Relaxed structures from a DFT study of gaseous Ti(NH2)2(NMe2)2; name: diamidobis(dimethylamido)titanium

They can include metastable forms and fragments. An ion may have rearranged or come apart. Learned potentials proposed many of the starting structures.

The neutral form of Ti(NH2)2(NMe2)2 (4 C, 16 H, 4 N and 1 Ti atoms, singlet), relaxed in ωB97X-D3(BJ):
25
pbc="F F F"
Ti -0.526 0.577 -0.158
N -0.814 1.409 -1.848
H -0.73 0.944 -2.742
H -1.241 2.318 -1.97
N -1.739 1.291 1.141
H -1.471 1.951 1.859
H -2.712 1.044 1.26
C 2.307 1.672 -0.207
N 1.225 0.936 0.409
C 1.556 0.375 1.706
H 3.192 1.026 -0.371
H 2.631 2.521 0.426
H 1.981 2.067 -1.179
H 0.694 -0.176 2.12
H 1.829 1.162 2.437
H 2.405 -0.334 1.64
C 0.21 -2.371 -0.292
N -0.728 -1.28 -0.409
C -2.086 -1.698 -0.697
H 0.269 -2.958 -1.229
H -0.073 -3.072 0.519
H 1.216 -1.983 -0.074
H -2.746 -0.819 -0.801
H -2.148 -2.263 -1.648
H -2.503 -2.336 0.106

The cation of Ti(NH2)2(NMe2)2 (4 C, 16 H, 4 N and 1 Ti atoms, charge +1, doublet), relaxed in ωB97X-D3(BJ):
25
pbc="F F F"
Ti -0.942 0.274 0.384
N -2.375 -0.916 0.311
H -2.372 -1.903 0.543
H -3.33 -0.627 0.125
N -1.451 2.056 0.572
H -0.92 2.807 0.997
H -2.387 2.392 0.366
C 0.599 1.238 -2.17
N -0.019 0.13 -1.485
C 0.097 -1.143 -2.151
H 0.226 1.293 -3.209
H 1.69 1.072 -2.227
H 0.39 2.181 -1.653
H -0.167 -1.966 -1.474
H -0.608 -1.161 -3.003
H 1.113 -1.289 -2.554
C 1.487 0.69 1.88
N 0.495 -0.261 1.399
C 0.754 -1.648 1.759
H 2.493 0.424 1.514
H 1.254 1.707 1.526
H 1.51 0.71 2.983
H -0.017 -2.31 1.334
H 0.743 -1.777 2.854
H 1.737 -1.973 1.378

The anion of Ti(NH2)2(NMe2)2 (4 C, 16 H, 4 N and 1 Ti atoms, charge -1, doublet), relaxed in ωB97X-D3(BJ):
25
pbc="F F F"
Ti -0.477 -0.36 0.633
N -0.374 0.093 2.582
H -1.181 0.201 3.187
H 0.399 0.582 3.019
N -1.862 -1.788 0.39
H -1.957 -2.599 0.99
H -2.313 -2.008 -0.492
C 2.291 -1.573 0.91
N 1.364 -0.877 0.058
C 1.792 -0.895 -1.314
H 2.434 -2.643 0.618
H 1.933 -1.561 1.953
H 3.31 -1.115 0.9
H 1.057 -0.376 -1.951
H 2.778 -0.39 -1.464
H 1.912 -1.93 -1.719
C -2.355 1.528 -0.82
N -0.991 1.161 -0.553
C -0.077 2.19 -0.968
H -3.038 0.732 -0.478
H -2.661 2.474 -0.309
H -2.551 1.692 -1.908
H -0.268 3.171 -0.466
H 0.961 1.898 -0.733
H -0.125 2.393 -2.066
